Relaxed surfaces of Ni2VAsRe2O14 (P-31c)

Miller indices refer to the conventional cell with roughly a = 4.9 Å, c = 23.3 Å. A slab's termination, or an adsorbate's site, needn't be the most stable one. Unless it was free, the lattice is the bulk crystal's, which may come from another functional.

A (0001) slab (2 As, 4 Ni, 28 O, 4 Re and 2 V atoms), relaxed in r2SCAN+rVV10+U:
40
Lattice="4.8969 0 0 -2.4484 4.2408 0 0 0 37.6303" pbc="T T F"
O 0 2.827 7.299
Re 0 2.827 8.992
O -0.737 1.371 9.593
O 1.63 2.917 9.593
O -0.893 4.194 9.593
Ni 0 0 10.879
O 3.118 0.029 12.009
O 0.914 1.526 12.009
O 3.313 2.686 12.009
As 2.448 1.414 13.008
V 0 2.827 13.006
O 1.779 0.03 14.006
O 3.982 1.526 14.006
O 1.585 2.685 14.006
Ni 0 0 15.132
O 0.722 1.373 16.418
O -1.62 2.929 16.418
O 0.898 4.179 16.418
Re 0 2.827 17.033
O 0 2.827 18.735
O 2.448 1.414 18.896
Re 2.448 1.414 20.597
O 1.55 0.061 21.212
O 4.069 1.312 21.212
O 1.727 2.868 21.212
Ni 0 0 22.499
O 0.864 1.556 23.625
O -1.533 2.715 23.625
O 0.669 4.211 23.625
V 2.448 1.414 24.62
As 0 2.827 24.626
O -0.865 1.555 25.621
O 1.534 2.715 25.621
O -0.67 4.212 25.621
Ni 0 0 26.751
O 3.341 0.047 28.037
O 0.819 1.324 28.037
O 3.185 2.87 28.037
Re 2.448 1.414 28.638
O 2.448 1.414 30.331

A (0001) slab (4 As, 8 Ni, 56 O, 8 Re and 4 V atoms), relaxed in r2SCAN+rVV10+U with the first 42 atoms held:
80
Lattice="4.8969 0 0 -2.4484 4.2408 0 0 0 60.8626" pbc="T T F"
O 0 2.827 18.734
O 2.448 1.414 18.896
Re 2.448 1.414 20.598
O 1.55 0.061 21.213
O 4.069 1.312 21.213
O 1.726 2.868 21.213
Ni 0 0 22.499
O 0.864 1.556 23.625
O -1.533 2.714 23.625
O 0.669 4.212 23.625
V 2.448 1.414 24.623
As 0 2.827 24.623
O -0.864 1.556 25.622
O 1.533 2.714 25.622
O -0.669 4.212 25.622
Ni 0 0 26.747
O 3.347 0.061 28.034
O 0.828 1.312 28.034
O 3.17 2.868 28.034
Re 2.448 1.414 28.649
O 2.448 1.414 30.35
O 0 2.827 30.512
Re 0 2.827 32.214
O -0.722 1.373 32.829
O 1.62 2.929 32.829
O -0.898 4.18 32.829
Ni 0 0 34.116
O 3.117 0.029 35.241
O 0.915 1.526 35.241
O 3.313 2.685 35.241
As 2.448 1.414 36.239
V 0 2.827 36.239
O 1.779 0.029 37.238
O 3.982 1.526 37.238
O 1.584 2.685 37.238
Ni 0 0 38.363
O 0.722 1.373 39.65
O -1.62 2.929 39.65
O 0.898 4.18 39.65
Re 0 2.827 40.265
O 0 2.827 41.966
O 2.448 1.414 42.128
O 0 2.827 7.3
Re 0 2.827 8.992
O -0.737 1.371 9.594
O 1.63 2.917 9.594
O -0.893 4.194 9.594
Ni 0 0 10.88
O 3.118 0.029 12.01
O 0.914 1.526 12.01
O 3.313 2.686 12.01
As 2.448 1.414 13.009
V 0 2.827 13.007
O 1.779 0.03 14.006
O 3.982 1.526 14.006
O 1.585 2.685 14.006
Ni 0 0 15.132
O 0.722 1.373 16.418
O -1.62 2.929 16.418
O 0.898 4.18 16.418
Re 0 2.827 17.033
Re 2.448 1.414 43.83
O 1.55 0.061 44.445
O 4.069 1.312 44.445
O 1.727 2.868 44.445
Ni 0 0 45.732
O 0.864 1.556 46.858
O -1.533 2.715 46.858
O 0.669 4.211 46.858
V 2.448 1.414 47.853
As 0 2.827 47.859
O -0.865 1.555 48.855
O 1.534 2.715 48.855
O -0.67 4.212 48.855
Ni 0 0 49.984
O 3.341 0.047 51.27
O 0.819 1.324 51.27
O 3.185 2.87 51.27
Re 2.448 1.414 51.872
O 2.448 1.414 53.564
